Relaxed structures: Pm-3m TbZn(110) on P42/mnm TaO2(100)

4 cells of TbZn(110) on 5 of TaO2(100), with [1-10] along [010]; the film is strained by +0.6% and −1.3% in the plane and +0.3% along its normal. The learned potential PET-MAD placed the film on the substrate, for up to three pairs of terminations. DFT then relaxed up to 6 Å on each side of the interface, with the rest of the substrate held and the rest of the film rigid, and the same atoms of each slab alone.

The interface (50 O, 25 Ta, 20 Tb and 20 Zn atoms), relaxed in r2SCAN+rVV10:
115
Lattice="0 4.948 0 -14.267 0 0 0 0 38.4" pbc="T T F"
O -12.837 0.385 7.429
O -9.983 0.385 7.429
O -7.13 0.385 7.429
O -4.277 0.385 7.429
O -1.423 0.385 7.429
Ta -14.262 4.895 8.665
Ta -11.409 4.895 8.665
Ta -8.555 4.895 8.665
Ta -5.702 4.895 8.665
Ta -2.848 4.895 8.665
O -12.838 3.616 9.358
O -9.984 3.616 9.358
O -7.131 3.616 9.358
O -4.277 3.616 9.358
O -1.424 3.616 9.358
O -11.418 1.283 10.015
O -8.565 1.283 10.015
O -5.711 1.283 10.015
O -2.858 1.283 10.015
O -0.004 1.283 10.015
Ta -12.841 2.454 11.042
Ta -9.988 2.454 11.042
Ta -7.134 2.454 11.042
Ta -4.281 2.454 11.042
Ta -1.427 2.454 11.042
O -11.418 3.616 12.011
O -8.564 3.616 12.011
O -5.711 3.616 12.011
O -2.858 3.616 12.011
O -0.004 3.616 12.011
O -12.843 1.103 12.462
O -9.989 1.103 12.462
O -7.136 1.103 12.462
O -4.283 1.103 12.462
O -1.429 1.103 12.462
Ta -11.414 0 13.507
Ta -8.56 0 13.507
Ta -5.707 0 13.507
Ta -2.853 0 13.507
Ta 0 0 13.507
O -9.961 3.815 14.443
O -12.859 3.834 14.481
O -1.445 3.828 14.463
O -7.119 3.853 14.518
O -4.292 3.857 14.531
O -11.483 1.381 14.9
O -8.513 1.414 14.93
O -5.72 1.384 14.905
O -2.88 1.393 14.901
O -0.014 1.412 14.982
Ta -7.072 2.443 16.011
Ta -4.304 2.438 16.021
Ta -12.762 2.482 16.016
Ta -10.072 2.49 15.958
Ta -1.526 2.494 15.964
O -0.058 3.565 16.807
O -11.407 3.765 16.782
O -8.524 3.515 16.906
O -2.892 3.582 16.976
O -5.721 3.528 17.065
O -9.85 1.077 17.303
O -1.515 1.061 17.326
O -7.068 1.033 17.406
O -4.331 1.038 17.429
O -12.865 1.202 17.599
Ta -0.146 0.027 18.392
Ta -11.243 0.105 18.439
Ta -8.516 4.909 18.446
Ta -2.892 4.946 18.527
Ta -5.705 4.874 18.576
O -12.815 3.899 18.921
O -10.085 3.58 18.966
O -1.345 3.574 19.044
O -7.225 3.507 19.369
O -4.209 3.518 19.389
Tb -9.105 2.678 20.632
Tb -5.73 2.622 20.744
Tb -2.375 2.685 20.69
Tb -12.874 2.772 20.709
Zn -7.406 0.282 21.035
Zn -4.067 0.287 21.067
Zn -0.502 0.444 21.063
Zn -11.002 0.472 21.111
Zn -10.99 2.61 23.144
Zn -0.492 2.626 23.151
Zn -7.504 2.616 23.292
Zn -3.994 2.618 23.31
Tb -9.235 0.15 23.437
Tb -12.889 0.189 23.411
Tb -2.25 0.151 23.435
Tb -5.75 0.127 23.468
Zn -11.095 0.188 25.918
Zn -7.529 0.188 25.918
Zn -3.962 0.188 25.918
Zn -0.395 0.188 25.918
Tb -12.879 2.662 25.918
Tb -9.312 2.662 25.918
Tb -5.745 2.662 25.918
Tb -2.179 2.662 25.918
Tb -12.88 0.184 28.407
Tb -9.313 0.184 28.407
Tb -5.746 0.184 28.407
Tb -2.18 0.184 28.407
Zn -11.093 2.659 28.5
Zn -7.526 2.659 28.5
Zn -3.959 2.659 28.5
Zn -0.393 2.659 28.5
Zn -11.098 0.182 30.835
Zn -7.531 0.182 30.835
Zn -3.964 0.182 30.835
Zn -0.398 0.182 30.835
Tb -12.881 2.657 30.956
Tb -9.314 2.657 30.956
Tb -5.747 2.657 30.956
Tb -2.18 2.657 30.956

The strained slab of Pm-3m TbZn(110) alone (20 Tb and 20 Zn atoms), relaxed in r2SCAN+rVV10:
40
Lattice="0 4.948 0 -14.267 0 0 0 0 24" pbc="T T F"
Tb -12.835 2.567 7.021
Tb -9.269 2.567 7.021
Tb -5.702 2.567 7.021
Tb -2.135 2.567 7.021
Zn -11.052 0.093 7.094
Zn -7.485 0.093 7.094
Zn -3.918 0.093 7.094
Zn -0.351 0.093 7.094
Zn -11.052 2.568 9.442
Zn -7.485 2.568 9.442
Zn -3.918 2.568 9.442
Zn -0.352 2.568 9.442
Tb -12.836 0.094 9.521
Tb -9.269 0.094 9.521
Tb -5.702 0.094 9.521
Tb -2.135 0.094 9.521
Zn -11.052 0.096 11.998
Zn -7.485 0.096 11.998
Zn -3.918 0.096 11.998
Zn -0.351 0.096 11.998
Tb -12.835 2.57 11.998
Tb -9.268 2.57 11.998
Tb -5.702 2.57 11.998
Tb -2.135 2.57 11.998
Tb -12.836 0.092 14.486
Tb -9.269 0.092 14.486
Tb -5.703 0.092 14.486
Tb -2.136 0.092 14.486
Zn -11.049 2.567 14.58
Zn -7.483 2.567 14.58
Zn -3.916 2.567 14.58
Zn -0.349 2.567 14.58
Zn -11.054 0.09 16.915
Zn -7.487 0.09 16.915
Zn -3.921 0.09 16.915
Zn -0.354 0.09 16.915
Tb -12.837 2.564 17.037
Tb -9.27 2.564 17.037
Tb -5.704 2.564 17.037
Tb -2.137 2.564 17.037
